Relaxed point defects in Mg3Ga3N5 (R3m)

Each is one defect in a periodic cell, named by the atoms that it adds and removes. Nearby atoms may have rearranged, and its site needn't be the most stable one. Unless it was free, the lattice is the bulk crystal's, which may come from another functional.

One interstitial Mg atom (Ga27Mg28N45, charge +2), loosely relaxed in r2SCAN:
100
Lattice="-4.973 -8.6135 0 4.973 -8.6135 0 1.6577 -4.7853 13.6244" pbc="T T T"
N -1.658 -8.562 0.082
N -3.27 -5.768 0.087
N -0.036 -5.763 0.07
Mg 1.663 -10.523 0.908
Mg -3.56 -7.794 0.892
Mg 0.237 -7.793 0.888
Mg 3.312 -7.663 0.905
Mg -1.658 -4.509 0.888
Mg -0.008 -1.91 0.906
Mg -0.009 -13.391 0.976
Mg -1.658 -10.535 0.975
Mg 1.664 -4.779 0.971
Mg -1.667 -6.699 1.914
N -0.025 -13.382 3.033
N -1.661 -10.549 3.032
N 1.649 -10.531 2.98
N -3.264 -7.625 2.964
N -0.058 -7.622 2.96
N 3.31 -7.644 2.977
N -1.661 -4.847 2.96
N 1.672 -4.771 3.028
N 0.003 -1.914 2.979
Ga -0.018 -17.23 3.524
Ga -1.663 -14.35 3.545
Ga -3.32 -11.483 3.544
Ga -0.003 -11.48 3.547
Ga 3.315 -11.47 3.523
Ga 1.668 -8.618 3.522
Ga 1.566 -14.301 3.622
Ga -1.659 -8.713 3.622
Ga 0.082 -5.688 3.617
N 0.011 -17.22 5.521
N 3.321 -11.49 5.522
N 1.656 -8.605 5.521
N -1.655 -14.355 5.557
N 1.66 -14.351 5.579
N -3.314 -11.481 5.557
N 0.009 -11.481 5.563
N -1.653 -8.616 5.579
N 0.009 -5.737 5.572
Ga 1.669 -10.521 6.043
Ga 4.975 -10.523 6.045
Ga 3.319 -7.656 6.045
Ga 1.655 -16.272 6.068
Ga -0.009 -13.395 6.064
Ga 3.323 -13.39 6.075
Ga -1.658 -10.54 6.064
Ga 0.011 -7.654 6.075
Ga 1.67 -4.777 6.075
N 1.654 -16.272 8.033
N -0.004 -13.395 8.04
N 3.313 -13.398 8.034
Mg 0.006 -11.482 8.04
N -1.657 -10.533 8.041
N 1.66 -10.527 8.026
N 4.969 -10.525 8.023
N 0 -7.66 8.034
N 3.314 -7.661 8.022
N 1.661 -4.783 8.04
Mg -0.001 -17.228 8.105
Mg -1.656 -14.361 8.089
Mg 1.656 -14.356 8.088
Mg -3.319 -11.482 8.089
Mg 3.317 -11.483 8.109
Mg -1.658 -8.617 8.089
Mg 1.66 -8.615 8.111
Mg 0.004 -5.742 8.132
Ga 1.659 -16.272 10.045
Ga 0.003 -13.384 10.04
Ga -1.642 -10.537 10.042
Ga 1.65 -10.536 10.044
Ga 4.979 -10.525 10.045
Ga 3.324 -7.657 10.045
Ga 3.312 -13.399 10.052
Ga 0.001 -7.664 10.053
Ga 1.673 -4.779 10.051
N 1.666 -20.091 10.502
N 0.005 -17.227 10.501
N 3.317 -17.234 10.499
N -1.644 -14.356 10.501
N 1.655 -14.355 10.498
N 4.979 -14.356 10.464
N 3.317 -11.48 10.495
N 1.666 -8.62 10.494
N 0.007 -11.484 10.553
Mg 4.976 -14.355 12.528
Mg 1.64 -20.071 12.568
Mg 0.004 -17.225 12.596
Mg 3.287 -17.222 12.567
Mg -1.64 -14.383 12.569
Mg 1.65 -14.385 12.566
Mg 3.339 -11.459 12.566
Mg 1.693 -8.608 12.565
Mg 0.004 -11.483 12.659
N 3.357 -13.424 13.475
N -0.001 -7.607 13.474
N 1.616 -4.808 13.475
N 1.657 -16.269 13.556
N 4.974 -10.523 13.556
N 3.319 -7.656 13.553

One interstitial Ga atom (Ga28Mg27N45, charge +3), loosely relaxed in r2SCAN:
100
Lattice="-4.973 -8.6135 0 4.973 -8.6135 0 1.6577 -4.7853 13.6244" pbc="T T T"
N -1.575 -14.398 0.105
N -4.888 -8.552 0.124
N -3.312 -5.829 0.109
Ga -3.098 -7.767 0.835
Mg 0.002 -13.118 0.92
Mg 1.673 -10.533 0.942
Mg 3.075 -7.792 0.917
Mg -1.65 -10.553 0.951
Mg 0.03 -7.645 0.951
Mg -1.602 -4.783 0.993
Mg 1.68 -4.793 0.993
Mg 0.033 -1.954 0.996
Mg -0.011 -15.306 1.939
N -3.309 -7.651 2.857
N 0.032 -13.478 2.972
N -1.633 -10.556 3.001
N 1.694 -10.547 3.003
N 0.04 -7.663 3.001
N 3.404 -7.641 2.971
N -1.598 -4.784 3.034
N 1.665 -4.788 3.045
N 0.031 -1.964 3.039
Ga 0.033 -11.486 3.547
Ga -1.589 -8.649 3.528
Ga 0.025 -17.359 3.608
Ga -1.723 -14.314 3.648
Ga 1.784 -14.299 3.608
Ga -3.287 -11.505 3.574
Ga 3.345 -11.502 3.571
Ga 1.679 -8.639 3.551
Ga 0.031 -5.755 3.574
N 0.043 -11.511 5.537
N -1.625 -8.621 5.516
N 1.71 -8.627 5.54
N 0.054 -17.243 5.556
N -1.621 -14.369 5.593
N 1.704 -14.38 5.556
N -3.269 -11.499 5.58
N 3.356 -11.503 5.573
N 0.041 -5.762 5.574
Ga 1.708 -16.289 6.089
Ga 0.048 -13.415 6.079
Ga 3.364 -13.415 6.086
Ga 5.01 -10.552 6.073
Ga -1.61 -10.535 6.051
Ga 1.7 -10.547 6.057
Ga 0.038 -7.676 6.057
Ga 3.361 -7.68 6.074
Ga 1.682 -4.8 6.082
N 1.696 -16.286 8.042
N 0.033 -13.413 8.039
Mg -3.273 -11.494 8.025
N -1.62 -10.539 8.034
N 1.691 -10.54 8.033
N 5.011 -10.543 8.045
N 0.035 -7.676 8.032
N 3.354 -7.672 8.036
Mg 0.039 -17.243 8.118
Mg -1.627 -14.369 8.08
Mg 1.694 -14.37 8.138
N 3.349 -13.413 8.05
Mg 0.038 -11.497 8.095
Mg 3.351 -11.497 8.091
Mg -1.618 -8.629 8.134
Mg 1.696 -8.627 8.09
Mg 0.034 -5.762 8.096
N 1.687 -4.794 8.055
Ga 0.027 -13.405 10.044
Ga -1.632 -10.552 10.043
Ga 5.025 -10.551 10.041
Ga 1.7 -10.532 10.04
Ga 0.052 -7.669 10.047
Ga 3.349 -7.669 10.043
Ga 1.695 -4.778 10.042
Ga 1.694 -16.283 10.062
Ga 3.358 -13.402 10.056
N 0.037 -17.245 10.503
N 3.359 -17.245 10.507
N -1.625 -14.365 10.512
N 1.688 -14.361 10.494
N 5.019 -14.365 10.515
N 0.036 -11.491 10.509
N 3.359 -11.487 10.51
N 1.7 -8.624 10.514
N 1.698 -20.108 10.569
Mg 1.666 -20.093 12.649
Mg -0.005 -17.232 12.564
Mg 3.379 -17.198 12.562
Mg -1.652 -14.43 12.56
Mg 1.681 -14.36 12.551
Mg 4.984 -14.41 12.566
Mg 3.322 -11.466 12.567
Mg 0.077 -11.443 12.557
Mg 1.693 -8.627 12.595
N 1.676 -16.224 13.494
N 3.291 -13.43 13.495
N -1.63 -16.283 13.568
N 0.012 -13.4 13.567
N 1.688 -10.536 13.569
N 0.028 -7.663 13.569

One interstitial Ga atom (Ga28Mg27N45, charge +1), loosely relaxed in r2SCAN:
100
Lattice="-4.973 -8.6135 0 4.973 -8.6135 0 1.6577 -4.7853 13.6244" pbc="T T T"
Mg -3.423 -7.716 0.843
Mg 0.108 -7.724 0.842
Mg -1.665 -4.657 0.842
Mg 0.002 -13.397 0.929
Mg -1.656 -10.525 0.93
Mg 1.655 -10.528 0.929
Mg 3.315 -7.655 0.932
Mg 1.655 -4.785 0.932
Mg -0.001 -1.914 0.933
Ga -1.655 -6.697 2.125
N -0.027 -13.381 3.009
N -1.661 -10.552 3.01
N 1.651 -10.526 3.005
N 3.308 -7.651 3.012
N 1.673 -4.77 3.014
N -0.006 -1.913 3.014
N -3.317 -7.658 3.083
N -0.007 -7.651 3.092
N -1.66 -4.786 3.088
Ga -1.661 -14.352 3.54
Ga -3.32 -11.479 3.541
Ga -0.002 -11.479 3.542
Ga -0.043 -17.246 3.571
Ga 3.309 -11.443 3.569
Ga 1.687 -8.632 3.568
Ga 1.533 -14.285 3.666
Ga -1.663 -8.751 3.673
Ga 0.114 -5.671 3.673
N -0.001 -17.228 5.577
N -1.651 -14.35 5.557
N 1.648 -14.344 5.614
N -3.308 -11.482 5.558
N 0.006 -11.482 5.559
N 3.318 -11.475 5.572
N -1.651 -8.631 5.618
N 1.668 -8.615 5.572
N 0.021 -5.731 5.62
Ga 1.653 -16.273 6.08
Ga -0.02 -13.38 6.107
Ga 3.318 -13.38 6.086
Ga -1.651 -10.558 6.108
Ga 1.657 -10.528 6.09
Ga 4.982 -10.533 6.075
Ga 0.018 -7.665 6.087
Ga 3.316 -7.645 6.074
Ga 1.691 -4.767 6.104
N 1.653 -16.272 8.041
N 3.314 -13.397 8.045
N 4.974 -10.528 8.042
N 0 -7.657 8.045
N 3.315 -7.656 8.041
Mg -0.003 -17.23 8.085
Mg 1.655 -14.353 8.112
N -0.006 -13.393 8.063
Mg 3.315 -11.481 8.131
N -1.657 -10.536 8.065
N 1.656 -10.528 8.056
Mg -1.657 -8.619 8.112
Mg 1.66 -8.616 8.132
Mg 0.004 -5.74 8.096
N 1.664 -4.783 8.056
Mg -1.654 -14.358 8.156
Mg -3.315 -11.482 8.157
Mg 0.005 -11.482 8.163
Ga 1.654 -16.274 10.046
Ga 0.007 -13.396 10.095
Ga 3.323 -13.404 10.059
Ga -1.651 -10.525 10.097
Ga 1.662 -10.527 10.093
Ga 4.974 -10.519 10.055
Ga 0.002 -7.651 10.058
Ga 3.327 -7.664 10.054
Ga 1.655 -4.79 10.072
N 1.653 -20.099 10.486
N 0.004 -17.227 10.514
N 3.317 -17.216 10.481
N -1.658 -14.363 10.486
N 1.669 -14.363 10.482
N 4.976 -14.356 10.5
N 0.007 -11.483 10.528
N 3.328 -11.488 10.484
N 1.664 -8.604 10.484
Mg 1.626 -20.073 12.559
Mg 0.004 -17.226 12.608
Mg 3.28 -17.205 12.555
Mg -1.651 -14.397 12.559
Mg 1.659 -14.398 12.557
Mg 4.976 -14.355 12.584
Mg 0.005 -11.482 12.649
Mg 3.353 -11.461 12.56
Mg 1.698 -8.594 12.56
N 3.256 -19.103 13.455
N 0.001 -13.466 13.462
N 3.337 -13.41 13.522
N 1.716 -10.493 13.468
N 0.001 -7.631 13.523
N 1.64 -4.796 13.524
N 1.662 -16.267 13.564
N 4.974 -10.528 13.565
N 3.316 -7.655 13.563

One interstitial Ga atom (Ga28Mg27N45, charge +2, atomic moments summing to 0.7 μB), loosely relaxed in r2SCAN:
100
Lattice="-4.973 -8.6135 0 4.973 -8.6135 0 1.6577 -4.7853 13.6244" pbc="T T T"
Mg -3.446 -7.73 0.836
Mg 0.128 -7.731 0.837
Mg -1.66 -4.634 0.836
Mg -0.005 -13.396 0.937
Mg -1.658 -10.529 0.936
Mg 1.655 -10.527 0.919
Mg 3.314 -7.655 0.921
Mg 1.658 -4.784 0.934
Mg 0 -1.914 0.921
Ga -1.662 -6.698 2.188
N -0.036 -13.377 3.016
N -1.663 -10.558 3.016
N 1.643 -10.53 2.996
N -3.261 -7.619 3.034
N -0.069 -7.616 3.036
N 3.308 -7.646 3
N -1.66 -4.858 3.034
N 1.68 -4.765 3.013
N -0.002 -1.915 3.001
Ga -0.046 -17.247 3.545
Ga 3.308 -11.44 3.541
Ga 1.689 -8.633 3.54
Ga -1.665 -14.348 3.555
Ga -3.32 -11.482 3.555
Ga -0.008 -11.481 3.558
Ga 1.506 -14.267 3.694
Ga -1.665 -8.778 3.695
Ga 0.14 -5.654 3.694
N 0.009 -17.221 5.536
N 3.319 -11.488 5.531
N 1.658 -8.608 5.531
N -1.652 -14.349 5.561
N 1.647 -14.342 5.618
N -3.309 -11.483 5.56
N 0.005 -11.481 5.564
N -1.652 -8.629 5.619
N 0.019 -5.731 5.617
Ga 1.651 -16.273 6.095
Ga -0.025 -13.379 6.115
Ga 3.32 -13.381 6.099
Ga -1.654 -10.561 6.115
Ga 1.66 -10.526 6.072
Ga 4.981 -10.531 6.064
Ga 0.019 -7.662 6.099
Ga 3.316 -7.646 6.064
Ga 1.691 -4.766 6.112
N 1.654 -16.271 8.045
N 3.315 -13.397 8.047
N 1.661 -10.526 8.037
N 4.971 -10.527 8.029
N 0.001 -7.659 8.046
N 3.315 -7.658 8.029
Mg -0.003 -17.229 8.104
Mg 1.655 -14.352 8.121
N -0.005 -13.393 8.065
Mg 0.009 -11.48 8.138
Mg 3.317 -11.48 8.138
N -1.656 -10.536 8.065
Mg -1.657 -8.62 8.119
Mg 1.662 -8.615 8.138
Mg 0.006 -5.74 8.116
N 1.664 -4.782 8.058
Mg -1.654 -14.361 8.151
Mg -3.318 -11.481 8.151
Ga 1.658 -16.274 10.055
Ga 0.009 -13.394 10.084
Ga 3.32 -13.404 10.063
Ga -1.646 -10.529 10.084
Ga 1.66 -10.53 10.077
Ga 4.976 -10.518 10.056
Ga 0.002 -7.657 10.063
Ga 3.328 -7.664 10.057
Ga 1.662 -4.787 10.072
N 1.657 -20.095 10.494
N 0.006 -17.227 10.507
N 3.318 -17.224 10.495
N -1.651 -14.364 10.494
N 1.666 -14.361 10.495
N 4.978 -14.358 10.491
N 0.01 -11.483 10.528
N 3.326 -11.484 10.488
N 1.667 -8.612 10.488
Mg 1.63 -20.072 12.565
Mg 0.004 -17.226 12.603
Mg 3.283 -17.21 12.565
Mg -1.648 -14.394 12.566
Mg 1.658 -14.393 12.566
Mg 4.976 -14.356 12.566
Mg 0.005 -11.483 12.642
Mg 3.349 -11.461 12.564
Mg 1.696 -8.599 12.563
N 3.291 -19.124 13.536
N 0.002 -13.427 13.535
N 3.342 -13.413 13.514
N 1.683 -10.513 13.536
N 0.001 -7.626 13.513
N 1.634 -4.799 13.513
N 1.659 -16.269 13.561
N 4.974 -10.527 13.559
N 3.317 -7.656 13.559

N in place of one Mg atom (Ga27Mg26N46, charge +1), loosely relaxed in r2SCAN:
99
Lattice="-4.973 -8.6135 0 4.973 -8.6135 0 1.6577 -4.7853 13.6244" pbc="T T T"
Mg -3.304 -7.651 0.94
Mg 3.302 -7.656 0.944
Mg -0.007 -1.925 0.945
Mg 0.023 -13.412 0.989
Mg -1.657 -10.5 0.988
Mg 1.661 -10.524 0.963
Mg 0 -7.656 0.958
Mg -1.659 -4.785 0.958
Mg 1.633 -4.799 0.99
N 1.656 -10.524 3.044
N -0.005 -7.654 3.042
N -3.304 -7.645 3.005
N 3.294 -7.647 3.007
N -1.662 -4.783 3.042
N -0.006 -1.932 3.009
N -0.001 -13.398 3.059
N -1.662 -10.521 3.058
N 1.652 -4.785 3.062
Ga -0.004 -17.226 3.411
Ga -1.661 -14.355 3.527
Ga 1.659 -14.354 3.531
Ga -3.319 -11.483 3.528
Ga -0.001 -11.48 3.547
Ga 3.311 -11.485 3.527
Ga -1.659 -8.606 3.531
Ga 1.652 -8.61 3.526
Ga -0.007 -5.741 3.553
N 0.006 -17.225 5.378
N -1.65 -14.375 5.586
N 1.663 -14.372 5.592
N -3.327 -11.472 5.589
N 0.005 -11.482 5.582
N 3.334 -11.473 5.59
N -1.669 -8.602 5.591
N 1.679 -8.604 5.587
N 0.003 -5.742 5.589
Ga 1.59 -16.309 5.932
Ga 4.976 -10.444 5.927
Ga 3.391 -7.698 5.927
Ga 3.313 -13.393 6.048
Ga 0.005 -7.664 6.047
Ga 1.669 -4.782 6.042
Ga 0.004 -13.398 6.056
Ga -1.654 -10.525 6.056
Ga 1.661 -10.526 6.059
N 0.002 -17.228 8.038
N 1.223 -16.521 8.04
N -0.003 -13.424 8.04
N 3.288 -13.385 8.042
N -1.679 -10.519 8.041
N 1.676 -10.518 8.04
N 4.969 -10.028 8.039
N 3.749 -7.911 8.039
N 0 -7.69 8.042
N 1.682 -4.773 8.04
Mg -1.619 -14.469 8.081
Mg 1.62 -14.468 8.084
Mg 0 -11.487 8.072
Mg -3.391 -11.399 8.078
Mg 3.395 -11.396 8.083
Mg -1.77 -8.594 8.084
Mg 1.777 -8.593 8.086
Mg 0 -5.745 8.083
Ga 0.004 -13.4 10.044
Ga -1.653 -10.533 10.045
Ga 1.66 -10.533 10.042
Ga 3.314 -13.398 10.058
Ga 0.005 -7.668 10.058
Ga 1.669 -4.784 10.058
Ga 1.585 -16.318 10.176
Ga 4.977 -10.435 10.177
Ga 3.401 -7.707 10.178
N 1.643 -20.086 10.491
N 3.3 -17.221 10.487
N -1.65 -14.382 10.49
N 1.661 -14.381 10.484
N 4.979 -14.359 10.493
N 0.004 -11.487 10.503
N 3.34 -11.473 10.484
N 1.685 -8.608 10.486
N 0.008 -17.227 10.739
Mg 1.658 -20.092 12.618
Mg 3.315 -17.226 12.619
Mg -1.65 -14.362 12.618
Mg 1.661 -14.361 12.618
Mg 4.975 -14.358 12.601
Mg 0.009 -11.482 12.605
Mg 3.318 -11.478 12.615
Mg 1.667 -8.618 12.616
Mg 0.005 -17.227 12.751
N 1.668 -16.265 13.615
N 0.004 -13.398 13.564
N 3.315 -13.398 13.557
N -1.654 -10.527 13.566
N 1.658 -10.528 13.572
N 4.974 -10.535 13.608
N 0.001 -7.659 13.558
N 3.31 -7.653 13.609
N 1.66 -4.785 13.565

N in place of one Mg atom (Ga27Mg26N46, charge +3), loosely relaxed in r2SCAN:
99
Lattice="-4.973 -8.6135 0 4.973 -8.6135 0 1.6577 -4.7853 13.6244" pbc="T T T"
N 4.958 -8.6 0
N 3.305 -5.758 0.022
Mg -0.028 -1.934 0.923
Mg 0.036 -13.406 0.995
Mg -1.657 -10.487 0.97
Mg 1.648 -10.531 0.957
Mg 3.282 -7.654 1
Mg -3.298 -7.622 0.957
Mg -0.026 -7.645 0.957
Mg -1.682 -4.79 0.977
Mg 1.601 -4.801 0.965
N -1.675 -10.523 3.047
N 1.639 -10.539 3.034
N -3.295 -7.632 3.022
N -0.031 -7.644 3.034
N 1.623 -4.767 3.035
N -0.011 -1.954 2.994
N 0 -13.383 3.054
N -1.679 -4.782 3.058
N 3.278 -7.64 3.163
Ga 0.049 -17.264 3.343
Ga -1.677 -14.254 3.485
Ga 1.649 -14.337 3.541
Ga -3.319 -11.483 3.526
Ga 3.291 -11.491 3.518
Ga 1.559 -8.655 3.489
Ga -1.659 -8.614 3.526
Ga -0.015 -11.475 3.556
Ga -0.023 -5.735 3.56
N 0.013 -17.239 5.332
Ga 3.334 -7.665 5.375
N -1.659 -14.353 5.576
N 1.652 -14.382 5.613
N -3.335 -11.471 5.602
N 0.004 -11.483 5.585
N 3.335 -11.465 5.601
N -1.678 -8.605 5.603
N 1.659 -8.611 5.577
N 0.001 -5.744 5.588
Ga 1.593 -16.312 5.812
Ga 4.972 -10.452 5.829
Ga -0.006 -13.395 6.073
Ga 3.314 -13.396 6.053
Ga -1.652 -10.53 6.077
Ga 1.655 -10.522 6.073
Ga 0.001 -7.663 6.062
Ga 1.661 -4.786 6.056
N -0.011 -17.224 8.044
N 1.199 -16.555 8.04
N -0.017 -13.436 8.048
N 3.285 -13.387 8.043
N -1.677 -10.524 8.049
N 1.678 -10.506 8.046
N 4.993 -10.005 8.045
N 3.837 -7.971 8.049
N 0.017 -7.699 8.046
N 1.695 -4.795 8.044
Mg -1.609 -14.531 8.054
Mg 1.611 -14.473 8.078
Mg 0.004 -11.491 8.086
Mg -3.379 -11.414 8.078
Mg 3.389 -11.396 8.079
Mg -1.765 -8.6 8.094
Mg 1.828 -8.577 8.069
Mg -0.001 -5.75 8.072
Ga -0.008 -13.399 10.036
Ga 3.315 -13.401 10.047
Ga -1.657 -10.538 10.043
Ga 1.654 -10.528 10.035
Ga 0 -7.655 10.046
Ga 1.653 -4.794 10.043
Ga 1.585 -16.31 10.309
Ga 4.972 -10.45 10.28
N 1.63 -20.09 10.489
N 3.286 -17.216 10.472
N -1.662 -14.373 10.509
N 1.651 -14.388 10.476
N 4.97 -14.357 10.505
N 0.002 -11.486 10.504
N 3.341 -11.466 10.479
N 1.677 -8.604 10.494
Ga 3.344 -7.672 10.622
N 0.004 -17.237 10.782
Mg 1.645 -20.1 12.647
Mg 3.315 -17.229 12.622
Mg -1.669 -14.287 12.65
Mg 1.655 -14.341 12.628
Mg 4.959 -14.343 12.618
Mg -0.005 -11.477 12.606
Mg 3.305 -11.489 12.633
Mg 1.586 -8.65 12.631
Mg 0.029 -17.253 12.797
N 3.285 -7.647 13.491
N 1.663 -16.26 13.604
N -0.008 -13.387 13.572
N 3.305 -13.391 13.591
N -1.666 -10.522 13.569
N 1.637 -10.529 13.577
N -0.02 -7.659 13.567

N in place of one Mg atom (Ga27Mg26N46, charge -1, atomic moments summing to 1.3 μB), loosely relaxed in r2SCAN:
99
Lattice="-4.973 -8.6135 0 4.973 -8.6135 0 1.6577 -4.7853 13.6244" pbc="T T T"
N 3.308 -5.9 0.068
N 1.515 -2.796 0.068
N -0.073 -11.519 0.497
Mg -3.36 -7.678 0.917
Mg 1.791 -4.707 0.865
Mg -0.099 -13.568 0.971
Mg -1.86 -10.52 0.973
Mg 1.725 -10.487 1.007
Mg 3.287 -7.714 0.981
Mg -0.005 -7.642 0.967
Mg -1.649 -4.794 0.967
Mg -0.067 -1.906 0.98
N -0.03 -13.419 3.036
N -1.699 -10.533 3.038
N -3.345 -7.667 2.985
N -0.027 -7.662 3.029
N 3.278 -7.687 3.046
N -1.682 -4.796 3.029
N 1.639 -4.79 2.997
N -0.05 -1.918 3.046
N 1.633 -10.536 3.058
Ga -0.025 -17.233 3.53
Ga -1.695 -14.376 3.517
Ga 1.629 -14.372 3.522
Ga -3.36 -11.498 3.518
Ga -0.039 -11.498 3.518
Ga -1.692 -8.619 3.522
Ga -0.007 -5.741 3.515
Ga 3.287 -11.498 3.555
Ga 1.625 -8.622 3.555
N -0.003 -17.23 5.53
N -1.676 -14.368 5.549
N 1.643 -14.368 5.538
N -3.332 -11.496 5.549
N -1.674 -8.621 5.537
N -0.02 -11.498 5.562
N 3.296 -11.494 5.572
N 1.64 -8.626 5.572
N -0.014 -5.751 5.559
Ga -0.015 -13.423 6.035
Ga 3.287 -13.414 6.037
Ga -1.684 -10.529 6.032
Ga 1.635 -10.541 6.036
Ga 4.964 -10.518 6.044
Ga -0.027 -7.674 6.037
Ga 3.319 -7.672 6.045
Ga 1.651 -4.791 6.039
Ga 1.643 -16.28 6.07
N 1.655 -16.271 8.014
N -0.025 -13.412 8.024
N 3.297 -13.403 8.024
Mg -0.02 -11.496 8.044
N -1.682 -10.542 8.023
N 1.635 -10.541 8.041
N 4.952 -10.534 8.011
N -0.012 -7.669 8.024
N 3.3 -7.671 8.011
Mg -0.018 -5.753 8.036
N 1.64 -4.796 8.033
Mg -1.679 -14.379 8.09
Mg 1.641 -14.37 8.141
Mg -3.346 -11.492 8.086
Mg 3.303 -11.485 8.052
Mg -1.678 -8.622 8.141
Mg 1.653 -8.625 8.052
Mg 0.002 -17.227 8.164
Ga -0.033 -13.398 10.037
Ga 3.323 -13.386 10.03
Ga -1.673 -10.558 10.036
Ga 0.015 -7.657 10.03
Ga 1.649 -10.534 10.059
Ga 4.955 -10.504 10.089
Ga 3.33 -7.687 10.089
Ga 1.643 -4.795 10.051
Ga 1.628 -16.287 10.155
N -0.007 -17.234 10.349
N 3.335 -17.249 10.444
N 1.649 -14.328 10.447
N 1.641 -20.11 10.498
N -1.675 -14.367 10.497
N 4.961 -14.363 10.503
N -0.014 -11.494 10.509
N 3.308 -11.491 10.524
N 1.65 -8.618 10.523
Mg 3.484 -17.356 12.503
Mg 1.63 -14.152 12.505
Mg 1.577 -20.107 12.601
Mg -1.706 -14.421 12.601
Mg 4.949 -14.37 12.592
Mg -0.015 -11.494 12.606
Mg 3.352 -11.452 12.64
Mg 1.705 -8.599 12.64
N 1.791 -16.198 12.833
N -0.023 -13.41 13.549
N -1.68 -10.539 13.55
N 1.639 -10.538 13.544
N 4.924 -16.285 13.571
N 3.276 -13.433 13.57
N 6.592 -13.42 13.551

N in place of one Mg atom (Ga27Mg26N46, charge -3), loosely relaxed in r2SCAN:
99
Lattice="-4.973 -8.6135 0 4.973 -8.6135 0 1.6577 -4.7853 13.6244" pbc="T T T"
N 0.119 -11.383 0.04
N 3.292 -5.855 0.024
N -3.187 -11.304 0.552
Mg -0.201 -13.274 0.83
Mg 1.73 -4.696 0.809
Mg 3.312 -7.673 0.949
Mg 0.013 -7.639 0.921
Mg -1.468 -10.497 0.995
Mg 1.694 -10.516 0.978
Mg -3.335 -7.646 0.951
Mg -1.724 -4.806 0.997
Mg -0.031 -1.949 0.953
N -0.001 -13.389 2.949
N 1.671 -10.551 3.038
N -3.303 -7.657 3.002
N -0.003 -7.66 2.991
N 3.318 -7.681 3.002
N 1.639 -4.805 2.956
N -0.031 -1.932 3.031
N -1.628 -10.517 3.086
N -1.665 -4.801 3.065
Ga -1.667 -14.351 3.431
Ga -3.319 -11.504 3.439
Ga 0.01 -17.25 3.484
Ga 1.622 -14.359 3.517
Ga 0.018 -11.506 3.535
Ga -1.65 -8.604 3.542
Ga 1.656 -8.63 3.49
Ga 0.023 -5.75 3.514
Ga 3.32 -11.491 3.56
N 0.055 -17.249 5.45
N -1.624 -14.339 5.418
N -3.29 -11.51 5.534
N 1.654 -8.64 5.455
N 1.664 -14.367 5.557
N 0.03 -11.511 5.585
N 3.336 -11.492 5.592
N -1.631 -8.608 5.58
N 0.042 -5.762 5.573
Ga 3.342 -7.658 5.933
Ga 3.336 -13.422 6.031
Ga -1.646 -10.547 6.005
Ga 5.021 -10.502 6.038
Ga 1.747 -4.816 6.044
Ga 1.636 -16.294 6.059
Ga -0.025 -13.446 6.07
Ga 1.673 -10.494 6.054
Ga 0.071 -7.691 6.056
N 3.339 -7.679 7.757
N 1.665 -16.295 8.028
N 3.344 -13.416 8.039
Mg 0.017 -11.509 8.043
Mg 3.345 -11.483 8.017
N -1.643 -10.541 8.034
N 1.67 -10.521 8.036
N 5.009 -10.531 8.016
Mg -1.635 -8.621 8.019
N 0.049 -7.687 8.04
Mg 0.052 -5.756 8.038
N 1.736 -4.829 8.046
Mg 1.673 -14.377 8.105
N -0.008 -13.434 8.051
Mg -3.294 -11.519 8.089
Mg -0.061 -17.2 8.251
Mg -1.618 -14.513 8.339
Mg 1.785 -8.577 8.288
Ga 1.685 -10.565 10.044
Ga 0.016 -7.672 10.044
Ga 1.674 -16.304 10.092
Ga 0.034 -13.402 10.091
Ga 3.358 -13.407 10.058
Ga -1.636 -10.534 10.056
Ga 5.004 -10.525 10.085
Ga 1.704 -4.806 10.095
N 0.051 -17.256 10.355
N 1.683 -20.115 10.516
N 3.347 -17.238 10.535
N -1.602 -14.351 10.53
N 1.702 -14.367 10.504
N 5.006 -14.374 10.518
N 0.026 -11.492 10.511
N 3.347 -11.504 10.513
N 1.665 -8.657 10.457
Ga 3.454 -7.77 10.964
Mg 1.34 -8.775 12.519
Mg 1.608 -20.072 12.639
Mg 1.698 -14.383 12.616
Mg 5.006 -14.385 12.62
Mg -0.022 -11.503 12.613
Mg 3.351 -11.459 12.625
Mg 3.24 -17.201 12.654
Mg -1.644 -14.322 12.697
N 2.932 -7.704 12.772
N 0.033 -13.372 13.55
N -1.68 -10.529 13.54
N 4.926 -16.299 13.617
N 3.335 -13.399 13.557
N 1.61 -10.546 13.561
N 1.651 -4.784 13.583
